Relaxed crystal structures

LaTcGeSi (Cmcm), relaxed in r2SCAN:
{"group": "Cmcm", "cell": {"a": 4.347, "b": 17.626, "c": 4.24}, "sites": [["La", "4c", 0, 0.105, 0.25], ["Si", "4c", 0, 0.3105, 0.25], ["Ge", "4c", 0, 0.4595, 0.25], ["Tc", "4c", 0, 0.7498, 0.25]]}

LaRuGeSi (Cmcm), relaxed in r2SCAN:
{"group": "Cmcm", "cell": {"a": 4.31, "b": 17.45, "c": 4.217}, "sites": [["La", "4c", 0, 0.1065, 0.25], ["Si", "4c", 0, 0.3094, 0.25], ["Ge", "4c", 0, 0.4592, 0.25], ["Ru", "4c", 0, 0.7496, 0.25]]}

CeRuGeSi (Cmcm), relaxed in r2SCAN:
{"group": "Cmcm", "cell": {"a": 4.258, "b": 17.119, "c": 4.2}, "sites": [["Ce", "4c", 0, 0.1076, 0.25], ["Si", "4c", 0, 0.3121, 0.25], ["Ge", "4c", 0, 0.4603, 0.25], ["Ru", "4c", 0, 0.7495, 0.25]]}

YTcGeSi (Cmcm), relaxed in r2SCAN:
{"group": "Cmcm", "cell": {"a": 4.169, "b": 16.999, "c": 4.218}, "sites": [["Y", "4c", 0, 0.1058, 0.25], ["Si", "4c", 0, 0.3169, 0.25], ["Ge", "4c", 0, 0.4627, 0.25], ["Tc", "4c", 0, 0.748, 0.25]]}

ThAlGeSi (Cmcm), relaxed in r2SCAN:
{"group": "Cmcm", "cell": {"a": 4.063, "b": 19.078, "c": 4.126}, "sites": [["Th", "4c", 0, 0.0943, 0.25], ["Ge", "4c", 0, 0.3364, 0.25], ["Si", "4c", 0, 0.4703, 0.25], ["Al", "4c", 0, 0.7495, 0.25]]}

LaRhGeSi (Cmcm), relaxed in r2SCAN:
{"group": "Cmcm", "cell": {"a": 4.397, "b": 17.068, "c": 4.274}, "sites": [["La", "4c", 0, 0.1062, 0.25], ["Rh", "4c", 0, 0.3232, 0.25], ["Si", "4c", 0, 0.4606, 0.25], ["Ge", "4c", 0, 0.7508, 0.25]]}
